Relaxed structures from a DFT study of SiHCl2 adsorbed on Si-terminated Mo5Si3(110)

They can include metastable forms and reference structures, such as a clean host or a free molecule. Learned potentials proposed many of the starting structures, and made any amorphous part.

A slab (Cl2HMo30Si25), relaxed in rev-vdW-DF2 with the first 21 atoms held:
58
Lattice="10.0396 0 0 -0.743 10.012 0 0 0 22.5" pbc="T T F"
Si 9.141 0.834 6
Si 7.344 2.503 6
Si 5.547 4.172 6
Si 3.75 5.84 6
Si 1.953 7.509 6
Si 0.156 9.178 6
Mo 6.842 0.161 7.01
Mo 1.4 1.508 7.01
Mo 3.248 3.498 7.01
Mo 7.846 4.845 7.01
Mo -0.346 6.835 7.01
Mo 4.251 8.183 7.01
Si 4.121 0.834 7.129
Si 0.527 4.172 7.129
Si 6.973 7.509 7.129
Mo 8.93 2.409 8.058
Mo 5.758 2.597 8.058
Mo 5.335 5.746 8.058
Mo 2.164 5.935 8.058
Mo 1.741 9.083 8.058
Mo 8.61 9.272 8.058
Si 0.774 0.833 9.379
Si 7.458 0.825 9.387
Mo 3.236 1.652 9.418
Mo 1.407 3.352 9.427
Si 3.872 4.174 9.379
Si 7.219 4.172 9.379
Mo -0.357 4.989 9.427
Mo 7.853 6.688 9.418
Si 0.281 7.508 9.379
Si 3.635 7.519 9.4
Mo 5.006 0.009 9.453
Mo 6.083 8.331 9.453
Mo 8.927 2.407 10.717
Mo 5.748 2.575 10.729
Mo 5.328 5.778 10.74
Mo 2.16 5.932 10.719
Mo 1.773 9.079 10.739
Mo 8.587 9.261 10.729
Mo 1.405 1.508 11.732
Mo 3.232 3.468 11.723
Mo 7.845 4.852 11.732
Mo -0.376 6.818 11.723
Si 4.094 0.855 11.808
Si 0.522 4.168 11.834
Si 6.994 7.485 11.808
Mo 6.868 0.191 11.866
Mo 4.226 8.158 11.944
Si 5.54 4.168 12.734
Si 0.151 9.171 12.734
Si 9.176 0.842 12.774
Si 7.348 2.54 12.774
Si 3.711 5.772 12.78
Si 1.886 7.466 12.78
H 4.274 8.216 13.763
Si 5.378 9.405 14.04
Cl 4.922 0.517 15.33
Cl 6.589 8.292 15.327

A slab (Cl2HMo30Si25), relaxed in rev-vdW-DF2 with the first 21 atoms held:
58
Lattice="10.0396 0 0 -0.743 10.012 0 0 0 22.5" pbc="T T F"
Si 9.141 0.834 6
Si 7.344 2.503 6
Si 5.547 4.172 6
Si 3.75 5.84 6
Si 1.953 7.509 6
Si 0.156 9.178 6
Mo 6.842 0.161 7.01
Mo 1.4 1.508 7.01
Mo 3.248 3.498 7.01
Mo 7.846 4.845 7.01
Mo -0.346 6.835 7.01
Mo 4.251 8.183 7.01
Si 4.121 0.834 7.129
Si 0.527 4.172 7.129
Si 6.973 7.509 7.129
Mo 8.93 2.409 8.058
Mo 5.758 2.597 8.058
Mo 5.335 5.746 8.058
Mo 2.164 5.935 8.058
Mo 1.741 9.083 8.058
Mo 8.61 9.272 8.058
Mo 5.01 0.02 9.424
Si 0.773 0.834 9.378
Si 7.476 0.831 9.377
Mo 3.242 1.66 9.426
Mo 1.41 3.357 9.428
Si 3.867 4.179 9.376
Si 7.233 4.187 9.381
Si 0.268 7.497 9.41
Si 3.624 7.509 9.376
Mo 6.094 8.331 9.422
Mo -0.354 4.999 9.45
Mo 7.863 6.691 9.452
Mo 8.94 2.439 10.72
Mo 5.756 2.603 10.71
Mo 5.355 5.758 10.717
Mo 2.127 5.944 10.749
Mo 1.76 9.102 10.695
Mo 8.624 9.236 10.749
Mo 6.854 0.155 11.729
Mo 1.422 1.554 11.719
Mo 3.235 3.503 11.729
Mo 4.3 8.209 11.714
Si 4.131 0.843 11.834
Si 0.524 4.175 11.828
Si 6.973 7.514 11.815
Mo 7.804 4.82 11.86
Mo -0.309 6.863 11.941
Si 9.164 0.848 12.732
Si 7.341 2.456 12.748
Si 3.763 5.861 12.73
Si 5.495 4.154 12.766
Si 2.046 7.598 12.757
Si 0.233 9.267 12.759
Si 7.814 5.358 14.277
Cl -0.434 6.601 14.552
H 6.812 6.269 14.917
Cl 8.115 3.878 15.74
